Relaxed structures: Immm CsS(101) on P3221 SiO2(10-10)

3 cells of CsS(101) on 4 of SiO2(10-10), with [10-1] along [1-210]; the film is strained by −2.1% and −5.0% in the plane and +4.5% along its normal. The learned potential PET-MAD placed the film on the substrate, for up to three pairs of terminations. DFT then relaxed up to 6 Å on each side of the interface, with the rest of the substrate held and the rest of the film rigid, and the same atoms of each slab alone.

The interface (30 Cs, 120 O, 30 S and 60 Si atoms), relaxed in r2SCAN+rVV10:
240
Lattice="-9.748 0 0 -4.874 -10.7655 0 0 0 60.48" pbc="T T F"
O -10.149 -6.26 7.615
O -5.275 -6.26 7.615
O -5.275 -0.878 7.615
O -0.401 -0.878 7.615
Si -9.779 -7.012 8.867
Si -4.905 -7.012 8.867
Si -9.779 -1.629 8.867
Si -4.905 -1.629 8.867
O -10.487 -8.347 9.409
O -5.613 -8.347 9.409
O -10.487 -2.964 9.409
O -5.613 -2.964 9.409
O -8.673 -6.57 9.963
O -3.799 -6.57 9.963
O -8.673 -1.187 9.963
O -3.799 -1.187 9.963
O -12.494 -9.588 10.553
O -7.62 -9.588 10.553
O -7.62 -4.205 10.553
O -2.746 -4.205 10.553
Si -11.027 -8.972 10.798
Si -6.153 -8.972 10.798
Si -11.027 -3.589 10.798
Si -6.153 -3.589 10.798
Si -8.588 -5.385 11.074
Si -3.714 -5.385 11.074
Si -8.588 -0.003 11.074
Si -3.714 -0.003 11.074
O -10.067 -10.167 11.305
O -5.193 -10.167 11.305
O -10.067 -4.784 11.305
O -5.193 -4.784 11.305
O -11.06 -7.793 11.901
O -6.186 -7.793 11.901
O -6.186 -2.411 11.901
O -1.312 -2.411 11.901
O -8.052 -6.005 12.457
O -3.178 -6.005 12.457
O -8.052 -0.623 12.457
O -3.178 -0.623 12.457
Si -12.003 -7.187 13.061
Si -7.129 -7.187 13.061
Si -7.129 -1.804 13.061
Si -2.255 -1.804 13.061
O -12.946 -8.37 13.625
O -8.072 -8.37 13.625
O -8.072 -2.987 13.625
O -3.198 -2.987 13.625
O -11.078 -6.573 14.226
O -6.204 -6.573 14.226
O -6.204 -1.19 14.226
O -1.33 -1.19 14.226
O -10.093 -9.575 14.794
O -5.219 -9.575 14.794
O -10.093 -4.193 14.794
O -5.219 -4.193 14.794
Si -13.49 -8.971 15.02
Si -8.616 -8.971 15.02
Si -8.616 -3.588 15.02
Si -3.742 -3.588 15.02
Si -11.053 -5.383 15.32
Si -6.179 -5.383 15.32
Si -6.179 0 15.32
Si -1.305 0 15.32
O -12.53 -10.161 15.546
O -7.656 -10.161 15.546
O -7.656 -4.779 15.546
O -2.782 -4.779 15.546
O -8.641 -7.781 16.114
O -3.767 -7.781 16.114
O -8.641 -2.398 16.114
O -3.767 -2.398 16.114
O -10.51 -5.987 16.712
O -5.636 -5.987 16.712
O -5.636 -0.604 16.712
O -0.762 -0.604 16.712
Si -9.575 -7.177 17.28
Si -4.701 -7.177 17.28
Si -9.575 -1.794 17.28
Si -4.701 -1.794 17.28
O -10.51 -8.367 17.849
O -5.636 -8.367 17.849
O -10.51 -2.984 17.849
O -5.636 -2.984 17.849
O -8.641 -6.573 18.447
O -3.767 -6.573 18.447
O -8.641 -1.19 18.447
O -3.767 -1.19 18.447
O -12.53 -9.575 19.015
O -7.656 -9.575 19.015
O -7.656 -4.193 19.015
O -2.782 -4.193 19.015
Si -11.053 -8.971 19.241
Si -6.179 -8.971 19.241
Si -11.053 -3.588 19.241
Si -6.179 -3.588 19.241
Si -8.616 -5.383 19.541
Si -3.742 -5.383 19.541
Si -8.616 0 19.541
Si -3.742 0 19.541
O -10.093 -10.161 19.767
O -5.219 -10.161 19.767
O -10.093 -4.779 19.767
O -5.219 -4.779 19.767
O -11.078 -7.781 20.335
O -6.204 -7.781 20.335
O -6.204 -2.398 20.335
O -1.33 -2.398 20.335
O -8.073 -5.987 20.933
O -3.199 -5.987 20.933
O -8.073 -0.604 20.933
O -3.199 -0.604 20.933
Si -12.012 -7.177 21.501
Si -7.138 -7.177 21.501
Si -7.138 -1.794 21.501
Si -2.264 -1.794 21.501
O -12.947 -8.367 22.07
O -8.073 -8.367 22.07
O -8.073 -2.984 22.07
O -3.199 -2.984 22.07
O -11.078 -6.573 22.668
O -6.204 -6.573 22.668
O -6.204 -1.19 22.668
O -1.33 -1.19 22.668
O -10.093 -9.575 23.236
O -5.219 -9.575 23.236
O -10.093 -4.193 23.236
O -5.219 -4.193 23.236
Si -13.49 -8.971 23.462
Si -8.616 -8.971 23.462
Si -8.616 -3.588 23.462
Si -3.742 -3.588 23.462
Si -11.069 -5.407 23.769
Si -6.194 -5.413 23.773
Si -6.162 -0.014 23.771
Si -1.293 -0.015 23.771
O -12.514 -10.154 24.005
O -7.63 -10.136 24.024
O -7.662 -4.779 23.982
O -2.789 -4.775 24.008
O -3.581 -2.281 24.388
O -8.634 -7.677 24.509
O -3.791 -7.724 24.573
O -8.571 -2.432 24.556
O -10.677 -6.164 25.141
O -5.845 -6.204 25.133
O -5.566 -0.686 25.108
O -0.704 -0.701 25.133
Si -4.415 -1.685 25.626
Si -9.291 -1.633 25.723
Si -9.414 -6.978 25.783
Si -4.577 -6.967 25.831
O -5.06 -3.046 26.264
O -8.139 -0.953 26.553
O -3.354 -0.937 26.564
O -8.859 -5.656 26.684
O -4.071 -5.643 26.705
O -9.967 -2.888 26.712
O -9.589 -8.194 26.784
O -4.749 -8.114 26.919
Si -4.337 -4.136 27.25
O -6.219 -10.08 27.43
O -2.795 -3.657 27.427
O -11.034 -10.16 27.485
Si -9.084 -4.335 27.554
Si -2.611 -0.207 27.814
Si -7.437 -0.267 27.856
Si -1.486 -2.966 27.967
Si -9.943 -9.103 28.138
O -7.686 -3.844 28.074
Si -5.09 -9.129 28.189
O -13.5 -10.122 28.45
O -8.62 -10.084 28.523
O -10.295 -4.138 28.648
O -5.185 -3.885 28.619
O -1.841 -1.526 28.566
O -6.88 -1.524 28.767
Si -6.581 -3.115 29.069
O -10.4 -8.22 29.318
O -5.489 -8.47 29.532
Cs -12.731 -6.831 30.258
Cs -8.147 -8.16 31.228
S -6.837 -3.211 31.151
Cs -8.799 -0.233 31.333
S -6.113 -4.956 32.015
S -11.288 -9.14 32.859
S -1.461 -1.901 32.853
S -11.008 -7.07 33.103
S -6.57 -10.586 33.159
Cs -9.262 -4.471 33.938
Cs -4.581 -1.236 33.884
Cs -4.439 -8.015 34.112
Cs -5.582 -4.701 36.015
Cs -10.421 -8.357 36.09
Cs -0.731 -1.115 36.075
S -13.5 -9.341 37.295
S -3.647 -7.227 37.331
S -8.626 -5.752 37.295
S -8.521 -3.638 37.331
S -3.752 -2.164 37.295
S -3.646 -0.05 37.331
Cs -6.679 -8.261 38.647
Cs -11.553 -4.672 38.647
Cs -6.679 -1.084 38.647
Cs -12.909 -8.307 40.622
Cs -8.035 -4.719 40.622
Cs -3.161 -1.13 40.622
S -6.19 -9.341 41.94
S -11.064 -5.752 41.94
S -6.19 -2.164 41.94
S -6.085 -7.227 41.977
S -10.959 -3.638 41.977
S -6.085 -0.05 41.977
Cs -9.117 -8.261 43.293
Cs -4.243 -4.672 43.293
Cs -9.117 -1.084 43.293
Cs -5.599 -8.307 45.267
Cs -10.473 -4.719 45.267
Cs -5.599 -1.13 45.267
S -8.629 -9.341 46.585
S -8.523 -7.227 46.622
S -3.755 -5.752 46.585
S -3.649 -3.638 46.622
S -8.629 -2.164 46.585
S -8.523 -0.05 46.622
Cs -11.529 -8.259 47.987
Cs -6.655 -4.67 47.987
Cs -1.781 -1.082 47.987
Cs -7.96 -8.302 49.894
Cs -3.086 -4.714 49.894
Cs -7.96 -1.125 49.894
S -10.931 -9.356 51.247
S -6.057 -5.768 51.247
S -1.183 -2.179 51.247
S -10.907 -7.247 51.279
S -6.033 -3.659 51.279
S -1.159 -0.07 51.279
Cs -4.078 -8.297 52.594
Cs -8.952 -4.708 52.594
Cs -4.078 -1.12 52.594

The strained slab of Immm CsS(101) alone (30 Cs and 30 S atoms), relaxed in r2SCAN+rVV10:
60
Lattice="-9.748 0 0 -4.874 -10.7655 0 0 0 34.56" pbc="T T F"
Cs -8.169 -8.239 6.695
Cs -3.295 -4.652 6.694
Cs -8.169 -1.061 6.691
S -6.209 -10.763 7.992
S -11.108 -9.286 7.959
S -11.084 -7.175 7.993
S -6.235 -5.697 7.956
S -6.212 -3.587 7.989
S -1.361 -2.108 7.955
Cs -4.308 -8.226 9.391
Cs -9.182 -4.637 9.391
Cs -4.307 -1.05 9.391
Cs -10.419 -8.275 11.244
Cs -5.545 -4.686 11.242
Cs -0.672 -1.098 11.242
S -13.433 -9.308 12.632
S -8.559 -5.72 12.632
S -3.685 -2.131 12.632
S -3.579 -7.194 12.669
S -8.453 -3.606 12.669
S -3.579 -0.017 12.669
Cs -6.611 -8.228 13.985
Cs -11.485 -4.64 13.985
Cs -6.611 -1.051 13.985
Cs -12.841 -8.275 15.959
Cs -7.968 -4.686 15.959
Cs -3.094 -1.098 15.959
S -6.123 -9.308 17.277
S -6.017 -7.194 17.314
S -10.997 -5.72 17.277
S -10.891 -3.606 17.314
S -6.123 -2.131 17.277
S -6.017 -0.017 17.314
Cs -9.049 -8.228 18.63
Cs -4.175 -4.64 18.63
Cs -9.049 -1.051 18.63
Cs -5.532 -8.275 20.604
Cs -10.406 -4.686 20.604
Cs -5.532 -1.098 20.604
S -8.561 -9.308 21.922
S -3.687 -5.72 21.922
S -8.561 -2.131 21.922
S -8.455 -7.194 21.959
S -3.581 -3.606 21.959
S -8.455 -0.017 21.959
Cs -11.461 -8.226 23.325
Cs -6.587 -4.638 23.325
Cs -1.713 -1.049 23.325
Cs -7.893 -8.27 25.232
Cs -3.019 -4.681 25.232
Cs -7.893 -1.093 25.232
S -10.863 -9.324 26.584
S -10.84 -7.215 26.616
S -5.989 -5.735 26.584
S -5.966 -3.626 26.616
S -1.115 -2.147 26.584
S -1.092 -0.038 26.616
Cs -4.011 -8.264 27.931
Cs -8.885 -4.676 27.931
Cs -4.011 -1.087 27.931

The interface (30 Cs, 120 O, 30 S and 60 Si atoms), relaxed in r2SCAN+rVV10:
240
Lattice="-9.748 0 0 -4.874 -10.7655 0 0 0 60.48" pbc="T T F"
O -8.764 -6.82 7.797
O -3.89 -6.82 7.797
O -8.764 -1.437 7.797
O -3.89 -1.437 7.797
O -11.87 -10.005 8.036
O -6.995 -10.005 8.036
O -6.995 -4.622 8.036
O -2.122 -4.622 8.036
Si -8.28 -5.601 8.587
Si -3.406 -5.601 8.587
Si -8.28 -0.218 8.587
Si -3.406 -0.218 8.587
Si -10.784 -9.182 8.805
Si -5.91 -9.182 8.805
Si -10.784 -3.799 8.805
Si -5.91 -3.799 8.805
O -9.342 -9.734 8.893
O -4.468 -9.734 8.893
O -9.342 -4.351 8.893
O -4.468 -4.351 8.893
O -11.064 -7.963 9.749
O -6.19 -7.963 9.749
O -6.19 -2.581 9.749
O -1.316 -2.581 9.749
O -7.778 -5.902 10.151
O -2.904 -5.902 10.151
O -7.778 -0.52 10.151
O -2.904 -0.52 10.151
Si -11.986 -7.179 10.846
Si -7.112 -7.179 10.846
Si -7.112 -1.796 10.846
Si -2.238 -1.796 10.846
O -12.996 -8.296 11.421
O -8.122 -8.296 11.421
O -8.122 -2.913 11.421
O -3.248 -2.913 11.421
O -11.05 -6.605 12.033
O -6.176 -6.605 12.033
O -6.176 -1.223 12.033
O -1.302 -1.223 12.033
O -10.09 -9.585 12.556
O -5.216 -9.585 12.556
O -10.09 -4.202 12.556
O -5.216 -4.202 12.556
Si -13.493 -8.963 12.801
Si -8.619 -8.963 12.801
Si -8.619 -3.581 12.801
Si -3.745 -3.581 12.801
Si -11.053 -5.383 13.102
Si -6.179 -5.383 13.102
Si -6.179 0 13.102
Si -1.305 0 13.102
O -12.53 -10.161 13.327
O -7.656 -10.161 13.327
O -7.656 -4.779 13.327
O -2.782 -4.779 13.327
O -8.641 -7.781 13.896
O -3.767 -7.781 13.896
O -8.641 -2.398 13.896
O -3.767 -2.398 13.896
O -10.51 -5.987 14.494
O -5.636 -5.987 14.494
O -5.636 -0.604 14.494
O -0.762 -0.604 14.494
Si -9.575 -7.177 15.062
Si -4.701 -7.177 15.062
Si -9.575 -1.794 15.062
Si -4.701 -1.794 15.062
O -10.51 -8.367 15.63
O -5.636 -8.367 15.63
O -10.51 -2.984 15.63
O -5.636 -2.984 15.63
O -8.641 -6.573 16.228
O -3.767 -6.573 16.228
O -8.641 -1.19 16.228
O -3.767 -1.19 16.228
O -12.53 -9.575 16.797
O -7.656 -9.575 16.797
O -7.656 -4.193 16.797
O -2.782 -4.193 16.797
Si -11.053 -8.971 17.022
Si -6.179 -8.971 17.022
Si -11.053 -3.588 17.022
Si -6.179 -3.588 17.022
Si -8.616 -5.383 17.323
Si -3.742 -5.383 17.323
Si -8.616 0 17.323
Si -3.742 0 17.323
O -10.093 -10.161 17.548
O -5.219 -10.161 17.548
O -10.093 -4.779 17.548
O -5.219 -4.779 17.548
O -11.078 -7.781 18.117
O -6.204 -7.781 18.117
O -6.204 -2.398 18.117
O -1.33 -2.398 18.117
O -8.073 -5.987 18.715
O -3.199 -5.987 18.715
O -8.073 -0.604 18.715
O -3.199 -0.604 18.715
Si -12.012 -7.177 19.283
Si -7.138 -7.177 19.283
Si -7.138 -1.794 19.283
Si -2.264 -1.794 19.283
O -12.947 -8.367 19.851
O -8.073 -8.367 19.851
O -8.073 -2.984 19.851
O -3.199 -2.984 19.851
O -11.078 -6.573 20.449
O -6.204 -6.573 20.449
O -6.204 -1.19 20.449
O -1.33 -1.19 20.449
O -10.093 -9.575 21.018
O -5.219 -9.575 21.018
O -10.093 -4.193 21.018
O -5.219 -4.193 21.018
Si -13.49 -8.971 21.243
Si -8.616 -8.971 21.243
Si -8.616 -3.588 21.243
Si -3.742 -3.588 21.243
Si -11.053 -5.383 21.544
Si -6.179 -5.383 21.544
Si -6.179 0 21.544
Si -1.305 0 21.544
O -12.53 -10.161 21.769
O -7.656 -10.161 21.769
O -7.656 -4.779 21.769
O -2.782 -4.779 21.769
O -8.641 -7.781 22.338
O -3.767 -7.781 22.338
O -8.641 -2.398 22.338
O -3.767 -2.398 22.338
O -10.519 -6 22.937
O -5.64 -5.989 22.937
O -5.646 -0.617 22.936
O -0.764 -0.598 22.936
Si -9.598 -7.206 23.504
Si -4.678 -7.159 23.512
Si -9.581 -1.79 23.506
Si -4.689 -1.785 23.5
O -10.5 -8.417 24.067
O -5.601 -8.336 24.131
O -10.547 -2.977 24.053
O -5.577 -3.014 24.065
O -3.73 -6.526 24.646
O -8.669 -6.594 24.679
O -8.693 -1.189 24.706
O -3.769 -1.161 24.671
O -7.666 -4.193 25.113
O -12.499 -9.639 25.205
O -7.649 -9.54 25.251
O -2.826 -4.141 25.301
Si -6.184 -3.637 25.407
Si -11.066 -8.941 25.502
Si -6.171 -8.94 25.509
Si -11.076 -3.574 25.452
Si -8.625 -5.362 25.706
Si -13.503 -10.74 25.796
Si -8.618 -10.726 25.751
Si -3.72 -5.404 25.814
O -5.257 -10.175 26.025
O -10.085 -10.142 26.038
O -5.269 -4.851 25.996
O -10.075 -4.725 25.985
O -11.108 -7.711 26.524
O -6.272 -2.438 26.505
O -1.325 -2.369 26.549
O -6.272 -7.76 26.606
O -7.967 -5.837 27.112
O -3.164 -0.582 27.148
O -3.191 -5.975 27.195
O -8.137 -0.707 27.167
Si -6.646 -6.6 27.635
Si -7.198 -1.875 27.689
Si -2.019 -1.543 27.724
Si -12.247 -7.414 27.761
O -13.246 -8.615 27.863
O -6.063 -6.359 29.008
O -7.146 -2.428 29.099
O -1.732 -1.719 29.201
Cs -9.322 -4.483 30.453
Cs -4.66 -8.531 30.63
Cs -4.639 -1.474 30.832
S -12.219 -5.917 32.049
S -7.601 -9.514 32.301
S -2.519 -3.872 32.295
S -7.58 -7.441 32.355
S -7.481 -0.344 32.418
S -7.458 -2.41 32.621
Cs -10.535 -8.476 33.643
Cs -5.5 -5.001 33.577
Cs -0.746 -1.272 33.639
Cs -6.69 -8.464 35.511
Cs -11.516 -4.879 35.491
Cs -6.644 -1.264 35.652
S -9.583 -9.538 36.933
S -9.689 -7.424 36.896
S -4.709 -5.95 36.933
S -4.815 -3.836 36.896
S -9.583 -2.361 36.933
S -9.689 -0.247 36.896
Cs -12.615 -8.504 38.249
Cs -7.741 -4.916 38.249
Cs -2.867 -1.327 38.249
Cs -9.098 -8.458 40.223
Cs -4.224 -4.869 40.223
Cs -9.098 -1.281 40.223
S -12.127 -7.424 41.541
S -7.253 -3.836 41.541
S -2.379 -0.247 41.541
S -12.021 -9.538 41.578
S -7.147 -5.95 41.578
S -2.273 -2.361 41.578
Cs -5.306 -8.504 42.894
Cs -10.18 -4.916 42.894
Cs -5.306 -1.327 42.894
Cs -11.536 -8.458 44.868
Cs -6.662 -4.869 44.868
Cs -1.788 -1.281 44.868
S -4.712 -9.538 46.223
S -4.817 -7.424 46.187
S -9.586 -5.95 46.223
S -9.691 -3.836 46.187
S -4.712 -2.361 46.223
S -4.817 -0.247 46.187
Cs -7.718 -8.506 47.589
Cs -2.844 -4.918 47.589
Cs -7.718 -1.329 47.589
Cs -4.149 -8.463 49.496
Cs -9.023 -4.874 49.496
Cs -4.149 -1.286 49.496
S -7.12 -7.409 50.848
S -2.246 -3.82 50.848
S -7.12 -0.232 50.848
S -7.096 -9.518 50.881
S -11.97 -5.929 50.881
S -7.096 -2.341 50.881
Cs -10.015 -8.468 52.196
Cs -5.141 -4.88 52.196
Cs -10.015 -1.291 52.196
